Relaxed structures: C2/m Ta2Te3(20-1) on P63mc CdBr2(0001) [4H polytype]

3 cells of Ta2Te3(20-1) on 8 of CdBr2(0001), with [1-12] along [5-4-10]; the film is strained by +2.4% and −0.6% in the plane and −0.7% along its normal. The learned potential PET-MAD placed the film on the substrate, for up to three pairs of terminations. DFT then relaxed up to 6 Å on each side of the interface, with the rest of the substrate held and the rest of the film rigid, and the same atoms of each slab alone.

The interface (64 Br, 32 Cd, 24 Ta and 36 Te atoms), relaxed in r2SCAN+rVV10:
156
Lattice="-1.995 10.3662 0 -9.9749 -3.4554 0 0 0 50.4" pbc="T T F"
Br -9.975 -1.156 6.534
Br -5.985 -1.156 6.534
Br -7.98 2.3 6.534
Br -3.99 2.3 6.534
Br -9.975 5.755 6.534
Br -5.985 5.755 6.534
Br -1.995 5.755 6.534
Br -3.99 9.21 6.534
Cd -7.979 -2.308 8.095
Cd -9.974 1.148 8.095
Cd -5.984 1.148 8.095
Cd -1.994 1.148 8.095
Cd -7.979 4.603 8.095
Cd -3.989 4.603 8.095
Cd -5.984 8.059 8.095
Cd -1.994 8.059 8.095
Br -7.98 -0.004 9.656
Br -3.99 -0.004 9.656
Br -9.975 3.451 9.656
Br -5.985 3.451 9.656
Br -1.995 3.451 9.656
Br -7.98 6.907 9.656
Br -3.99 6.907 9.656
Br -1.995 10.362 9.656
Br -7.98 -2.304 12.798
Br -9.975 1.152 12.798
Br -5.985 1.152 12.798
Br -1.995 1.152 12.798
Br -7.98 4.607 12.798
Br -3.99 4.607 12.798
Br -5.985 8.063 12.798
Br -1.995 8.063 12.798
Cd -9.975 -1.152 14.369
Cd -5.985 -1.152 14.369
Cd -7.98 2.304 14.369
Cd -3.99 2.304 14.369
Cd -9.975 5.759 14.369
Cd -5.985 5.759 14.369
Cd -1.995 5.759 14.369
Cd -3.99 9.214 14.369
Br -7.98 0 15.939
Br -3.99 0 15.939
Br 0 0 15.939
Br -9.975 3.455 15.939
Br -5.985 3.455 15.939
Br -1.995 3.455 15.939
Br -7.98 6.911 15.939
Br -3.99 6.911 15.939
Br -9.975 -1.152 19.104
Br -5.985 -1.152 19.104
Br -7.98 2.304 19.104
Br -3.99 2.304 19.104
Br -9.975 5.759 19.104
Br -5.985 5.759 19.104
Br -1.995 5.759 19.104
Br -3.99 9.214 19.104
Cd -7.98 -2.304 20.675
Cd -9.975 1.152 20.675
Cd -5.985 1.152 20.675
Cd -1.995 1.152 20.675
Cd -7.98 4.607 20.675
Cd -3.99 4.607 20.675
Cd -5.985 8.063 20.675
Cd -1.995 8.063 20.675
Br -7.98 0 22.246
Br -3.99 0 22.246
Br 0 0 22.246
Br -9.975 3.455 22.246
Br -5.985 3.455 22.246
Br -1.995 3.455 22.246
Br -7.98 6.911 22.246
Br -3.99 6.911 22.246
Br -7.998 -2.319 25.406
Br -9.997 1.148 25.446
Br -6.028 1.156 25.406
Br -2.001 1.163 25.376
Br -7.98 4.584 25.438
Br -4.002 4.616 25.438
Br -6.01 8.025 25.39
Br -1.976 8.015 25.394
Cd -6.016 -1.167 26.947
Cd -4.011 2.307 26.942
Cd -4 9.189 26.879
Cd -9.991 -1.167 26.976
Cd -7.996 2.29 27.021
Cd -9.975 5.728 26.972
Cd -2 5.748 27.032
Cd -5.999 5.754 27.019
Br -4.003 -0.006 28.441
Br -3.997 6.929 28.546
Br -2.03 10.312 28.473
Br -7.996 -0.02 28.561
Br -9.977 3.442 28.597
Br -5.993 3.447 28.576
Br -2.015 3.414 28.563
Br -8.008 6.913 28.551
Te -8.785 -2.192 31.694
Te -5.479 -1.051 31.693
Te -2.146 0.104 31.69
Te -8.425 1.806 32.435
Te -5.097 2.956 32.445
Te -1.776 4.112 32.447
Te -11.303 4.489 32.407
Te -7.973 5.629 32.41
Te -4.654 6.787 32.417
Ta -7.452 -0.714 33.634
Ta -4.131 0.431 33.622
Ta -0.799 1.585 33.62
Ta -10.224 6.669 33.963
Ta -6.906 7.818 33.966
Ta -3.575 8.972 33.964
Ta -9.168 3.8 34.269
Ta -5.84 4.953 34.273
Ta -2.515 6.107 34.272
Ta -9.94 0.823 34.552
Ta -6.62 1.973 34.55
Ta -3.292 3.125 34.556
Te -8.984 -1.672 35.734
Te -5.654 -0.518 35.736
Te -2.332 0.634 35.727
Te -11.415 4.83 35.813
Te -8.091 5.977 35.814
Te -4.766 7.133 35.816
Te -8.585 2.274 36.505
Te -5.26 3.426 36.505
Te -1.935 4.577 36.505
Te -7.042 -2.048 38.904
Te -3.717 -0.896 38.904
Te -0.392 0.255 38.904
Te -9.522 4.599 39.616
Te -6.197 5.751 39.616
Te -2.872 6.902 39.616
Te -9.957 0.761 39.764
Te -6.632 1.913 39.764
Te -3.307 3.065 39.764
Ta -9.031 -1.713 40.824
Ta -5.706 -0.561 40.824
Ta -2.381 0.591 40.824
Ta -8.436 6.778 41.154
Ta -5.111 7.93 41.154
Ta -1.786 9.082 41.154
Ta -10.748 2.827 41.51
Ta -7.423 3.979 41.51
Ta -4.098 5.13 41.51
Ta -8.16 0.957 41.891
Ta -4.835 2.109 41.891
Ta -1.51 3.26 41.891
Te -7.22 -1.534 42.95
Te -3.895 -0.382 42.95
Te -0.57 0.77 42.95
Te -9.658 5.005 43.05
Te -6.333 6.157 43.05
Te -3.008 7.309 43.05
Te -10.158 1.324 43.805
Te -6.833 2.475 43.805
Te -3.508 3.627 43.805

The strained slab of C2/m Ta2Te3(20-1) alone (24 Ta and 36 Te atoms), relaxed in r2SCAN+rVV10:
60
Lattice="-1.995 10.3662 0 -9.9749 -3.4554 0 0 0 25.6" pbc="T T F"
Te -8.801 -2.173 6.772
Te -5.476 -1.021 6.772
Te -2.151 0.131 6.772
Te -8.432 1.833 7.546
Te -5.107 2.984 7.546
Te -1.782 4.136 7.546
Te -11.303 4.511 7.504
Te -7.978 5.663 7.504
Te -4.653 6.814 7.504
Ta -7.46 -0.688 8.715
Ta -4.135 0.464 8.715
Ta -0.81 1.615 8.715
Ta -10.232 6.699 9.052
Ta -6.907 7.851 9.052
Ta -3.582 9.002 9.052
Ta -9.174 3.839 9.369
Ta -5.849 4.991 9.369
Ta -2.524 6.143 9.369
Ta -9.949 0.85 9.654
Ta -6.624 2.002 9.654
Ta -3.299 3.154 9.654
Te -8.989 -1.638 10.822
Te -5.664 -0.487 10.822
Te -2.339 0.665 10.822
Te -11.424 4.866 10.908
Te -8.099 6.018 10.908
Te -4.774 7.17 10.908
Te -8.593 2.31 11.602
Te -5.268 3.462 11.602
Te -1.943 4.613 11.602
Te -7.05 -2.012 14.002
Te -3.725 -0.86 14.002
Te -0.4 0.291 14.002
Te -9.53 4.635 14.714
Te -6.205 5.787 14.714
Te -2.88 6.939 14.714
Te -9.965 0.797 14.861
Te -6.64 1.949 14.861
Te -3.315 3.101 14.861
Ta -9.039 -1.677 15.922
Ta -5.714 -0.525 15.922
Ta -2.389 0.627 15.922
Ta -8.445 6.814 16.252
Ta -5.12 7.966 16.252
Ta -1.794 9.118 16.252
Ta -10.756 2.863 16.608
Ta -7.431 4.015 16.608
Ta -4.106 5.166 16.608
Ta -8.168 0.993 16.988
Ta -4.843 2.145 16.988
Ta -1.518 3.296 16.988
Te -7.228 -1.498 18.047
Te -3.904 -0.346 18.047
Te -0.579 0.806 18.047
Te -9.666 5.041 18.148
Te -6.342 6.193 18.148
Te -3.017 7.345 18.148
Te -10.166 1.36 18.902
Te -6.841 2.511 18.902
Te -3.516 3.663 18.902
